Relaxed crystal structures

K2Ga2Sb2O7 (P-3m1), relaxed in r2SCAN+rVV10:
{"group": "P-3m1", "cell": {"a": 5.726, "c": 8.103}, "sites": [["K", "2d", "1/3", "2/3", 0.4071], ["Ga", "2c", 0, 0, 0.2203], ["Sb", "2d", "1/3", "2/3", 0.8372], ["O", "1a", 0, 0, 0], ["O", "6i", 0.173, 0.827, 0.6981]]}

Na2Al2Sb2O7 (P-3m1), relaxed in r2SCAN+rVV10:
{"group": "P-3m1", "cell": {"a": 5.574, "c": 7.484}, "sites": [["Na", "2d", "1/3", "2/3", 0.4294], ["Al", "2c", 0, 0, 0.2293], ["Sb", "2d", "1/3", "2/3", 0.8421], ["O", "1a", 0, 0, 0], ["O", "6i", 0.1707, 0.8293, 0.6895]]}

K2Sb2B2O7 (P-3m1), relaxed in r2SCAN+rVV10:
{"group": "P-3m1", "cell": {"a": 5.172, "c": 7.515}, "sites": [["K", "2d", "1/3", "2/3", 0.4074], ["B", "2c", 0, 0, 0.1932], ["Sb", "2d", "1/3", "2/3", 0.8808], ["O", "1a", 0, 0, 0], ["O", "6i", 0.1545, 0.8455, 0.7326]]}

Na2Sb2B2O7 (P-3m1), relaxed in r2SCAN+rVV10:
{"group": "P-3m1", "cell": {"a": 5.097, "c": 6.948}, "sites": [["Na", "2d", "1/3", "2/3", 0.4144], ["B", "2c", 0, 0, 0.2117], ["Sb", "2d", "1/3", "2/3", 0.8757], ["O", "1a", 0, 0, 0], ["O", "6i", 0.156, 0.844, 0.71]]}

K2B2P2O7 (P-3m1), relaxed in r2SCAN+rVV10:
{"group": "P-3m1", "cell": {"a": 4.862, "c": 7.62}, "sites": [["K", "2d", "1/3", "2/3", 0.4013], ["B", "2c", 0, 0, 0.1799], ["P", "2d", "1/3", "2/3", 0.8509], ["O", "1a", 0, 0, 0], ["O", "6i", 0.1652, 0.8348, 0.7416]]}

Cs2Sb2B2O7 (P-3m1), relaxed in r2SCAN+rVV10:
{"group": "P-3m1", "cell": {"a": 5.24, "c": 8.786}, "sites": [["Cs", "2d", "1/3", "2/3", 0.3868], ["B", "2c", 0, 0, 0.1635], ["Sb", "2d", "1/3", "2/3", 0.8947], ["O", "1a", 0, 0, 0], ["O", "6i", 0.1532, 0.8468, 0.772]]}

Cs2In2Sb2O7 (P-3m1), relaxed in r2SCAN+rVV10:
{"group": "P-3m1", "cell": {"a": 6.118, "c": 9.265}, "sites": [["Cs", "2d", "1/3", "2/3", 0.4061], ["In", "2c", 0, 0, 0.2128], ["Sb", "2d", "1/3", "2/3", 0.8207], ["O", "1a", 0, 0, 0], ["O", "6i", 0.1799, 0.8201, 0.7039]]}
